Relaxed crystal structures

KAsP2O8 (P-3), relaxed in r2SCAN:
{"group": "P-3", "cell": {"a": 4.625, "c": 8.442}, "sites": [["K", "1a", 0, 0, 0], ["As", "1b", 0, 0, 0.5], ["P", "2d", "1/3", "2/3", 0.3048], ["O", "2d", "1/3", "2/3", 0.13], ["O", "6g", 0.0401, 0.3339, 0.3719]]}

KMoO2(AsO4) (Fddd), relaxed in r2SCAN:
{"group": "Fddd", "origin": 1, "cell": {"a": 12.818, "b": 16.102, "c": 11.142}, "sites": [["Mo", "16e", 0.2207, 0, 0], ["As", "16f", 0, 0.1302, 0], ["K", "16g", 0, 0, 0.2832], ["O", "32h", 0.0893, 0.0755, 0.9265], ["O", "32h", 0.1851, 0.0531, 0.1557], ["O", "32h", 0.3046, 0.0751, 0.9524]]}

As8O4 (I-42m), relaxed in r2SCAN:
{"group": "I-42m", "cell": {"a": 9.128, "c": 6.245}, "sites": [["As", "16j", 0.0305, 0.225, 0.1932], ["O", "8i", 0.121, 0.121, 0.6954]]}

MgTi5As2O16 (Cmmm), relaxed in r2SCAN:
{"group": "Cmmm", "cell": {"a": 6.518, "b": 6.377, "c": 11.655}, "sites": [["Mg", "2a", 0, 0, 0], ["As", "4l", 0, 0.5, 0.122], ["Ti", "4k", 0, 0, 0.2414], ["Ti", "4l", 0, 0.5, 0.3747], ["Ti", "2d", 0, 0, 0.5], ["O", "4g", 0.318, 0, 0], ["O", "8n", 0, 0.2119, 0.1294], ["O", "8o", 0.3105, 0, 0.2403], ["O", "8n", 0, 0.1954, 0.3735], ["O", "4h", 0.3054, 0, 0.5]]}

KMoO2(AsO4) (P312), relaxed in r2SCAN:
{"group": "P312", "cell": {"a": 5.056, "c": 5.918}, "sites": [["K", "1a", 0, 0, 0], ["Mo", "1d", "1/3", "2/3", 0.5], ["As", "1f", "2/3", "1/3", 0.5], ["O", "6l", 0.3973, 0.0115, 0.3222]]}

LiMoAsO6 (R3), relaxed in r2SCAN:
{"group": "R3", "cell": {"a": 4.953, "c": 12.876}, "sites": [["Li", "3a", 0, 0, 0.785], ["Mo", "3a", 0, 0, 0.0616], ["As", "3a", 0, 0, 0.5602], ["O", "9b", 0.0526, 0.3414, 0.1547], ["O", "9b", 0.9224, 0.6529, 0.9863]]}

KMoO2(AsO4) (Ima2), no spin, relaxed in r2SCAN:
{"group": "Ima2", "cell": {"a": 6.752, "b": 9.474, "c": 7.633}, "sites": [["K", "4b", 0.25, 0.6497, 0.01], ["As", "4a", 0, 0, -0.0906], ["Mo", "4b", 0.25, 0.2288, 0.2025], ["O", "4b", 0.25, 0.9291, -0.0947], ["O", "4b", 0.25, 0.3506, -0.0933], ["O", "8c", 0.0547, 0.1277, 0.0817], ["O", "8c", 0.0555, 0.1304, 0.7403]]}

RbMoAsO6 (Ima2), relaxed in r2SCAN:
{"group": "Ima2", "cell": {"a": 6.754, "b": 9.719, "c": 7.42}, "sites": [["Rb", "4b", 0.25, 0.6402, 0.06], ["As", "4a", 0, 0, 0.0185], ["Mo", "4b", 0.25, 0.2353, 0.3049], ["O", "4b", 0.25, 0.933, 1.0171], ["O", "4b", 0.25, 0.3339, 1.0226], ["O", "8c", 0.0542, 0.1254, 0.1968], ["O", "8c", 0.0539, 0.1286, 0.8454]]}

CsMoAsO6 (Ima2), relaxed in r2SCAN:
{"group": "Ima2", "cell": {"a": 6.79, "b": 9.847, "c": 7.387}, "sites": [["Cs", "4b", 0.25, 0.6335, 0.02], ["As", "4a", 0, 0, 0.0037], ["Mo", "4b", 0.25, 0.2387, 0.2846], ["O", "4b", 0.25, 0.9351, 1.0031], ["O", "4b", 0.25, 0.3263, 0.0061], ["O", "8c", 0.0553, 0.125, 0.182], ["O", "8c", 0.0549, 0.1275, 0.8293]]}

CsMoAsO6 (Fddd), relaxed in r2SCAN:
{"group": "Fddd", "origin": 1, "cell": {"a": 13.055, "b": 16.534, "c": 11.149}, "sites": [["Mo", "16e", 0.2193, 0, 0], ["As", "16f", 0, 0.1282, 0], ["Cs", "16g", 0, 0, 0.3125], ["O", "32h", 0.0903, 0.075, 0.93], ["O", "32h", 0.1895, 0.057, 0.1526], ["O", "32h", 0.3026, 0.0697, 0.9438]]}

CsMoAsO6 (P43), relaxed in r2SCAN:
{"group": "P4_3", "cell": {"a": 7.028, "c": 9.961}, "sites": [["Cs", "4a", 0.7587, 0.2497, 0.625], ["Mo", "4a", 0.7342, -0.0015, 0.0056], ["As", "4a", 0.7325, 0.4918, -0.0008], ["O", "4a", 0.7384, 0.2496, 0.9337], ["O", "4a", 0.7367, 0.2586, 0.307], ["O", "4a", 0.9289, 0.0571, 0.1204], ["O", "4a", 0.5435, 0.4437, 0.1189], ["O", "4a", 0.5495, 0.0694, 0.1252], ["O", "4a", 0.9237, 0.4366, 0.1148]]}

CsMoAsO6 (Pnma), relaxed in r2SCAN:
{"group": "Pnma", "cell": {"a": 7.374, "b": 6.791, "c": 9.857}, "sites": [["Cs", "4c", -0.0069, 0.25, 0.6338], ["As", "4a", 0, 0, 0], ["Mo", "4c", 0.2803, 0.25, 0.2391], ["O", "4c", 0.9985, 0.25, 0.9353], ["O", "4c", 0.0025, 0.25, 0.3259], ["O", "8d", 0.1786, 0.0557, 0.1243], ["O", "8d", 0.8255, 0.0544, 0.128]]}
